Relaxed crystal structures

Mn2RhCu (I4/mmm), relaxed in r2SCAN:
{"group": "I4/mmm", "cell": {"a": 3.823, "c": 7.294}, "sites": [["Mn", "4d", 0, 0.5, 0.25], ["Rh", "2a", 0, 0, 0], ["Cu", "2b", 0, 0, 0.5]]}

Mn2RhZn (I4/mmm), relaxed in r2SCAN:
{"group": "I4/mmm", "cell": {"a": 4.496, "c": 5.585}, "sites": [["Mn", "4d", 0, 0.5, 0.25], ["Rh", "2a", 0, 0, 0], ["Zn", "2b", 0, 0, 0.5]]}

Rh2MnSb (Fm-3m), relaxed in r2SCAN:
{"group": "Fm-3m", "cell": {"a": 6.281}, "sites": [["Rh", "8c", 0.25, 0.25, 0.25], ["Mn", "4a", 0, 0, 0], ["Sb", "4b", 0.5, 0.5, 0.5]]}

Mn2RhGa (Pmmn), relaxed in r2SCAN:
{"group": "Pmmn", "origin": 2, "cell": {"a": 3.978, "b": 7.098, "c": 4.014}, "sites": [["Mn", "4e", 0.25, 0.5015, 0.232], ["Rh", "2a", 0.25, 0.25, 0.73], ["Ga", "2b", 0.25, 0.75, 0.7332]]}

Mn2RhAl (I4/mmm), relaxed in r2SCAN:
{"group": "I4/mmm", "cell": {"a": 3.714, "c": 8.132}, "sites": [["Mn", "4d", 0, 0.5, 0.25], ["Rh", "2a", 0, 0, 0], ["Al", "2b", 0, 0, 0.5]]}

Mn2RhIn (I4/mmm), relaxed in r2SCAN:
{"group": "I4/mmm", "cell": {"a": 4.639, "c": 5.904}, "sites": [["Mn", "4d", 0, 0.5, 0.25], ["Rh", "2a", 0, 0, 0], ["In", "2b", 0, 0, 0.5]]}

MnRh2P (Fm-3m), relaxed in r2SCAN:
{"group": "Fm-3m", "cell": {"a": 5.983}, "sites": [["Rh", "8c", 0.25, 0.25, 0.25], ["Mn", "4a", 0, 0, 0], ["P", "4b", 0.5, 0.5, 0.5]]}

Mn2RhPd (Fm-3m), relaxed in PBE:
{"group": "Fm-3m", "cell": {"a": 6.147}, "sites": [["Mn", "8c", 0.25, 0.25, 0.25], ["Rh", "4a", 0, 0, 0], ["Pd", "4b", 0.5, 0.5, 0.5]]}
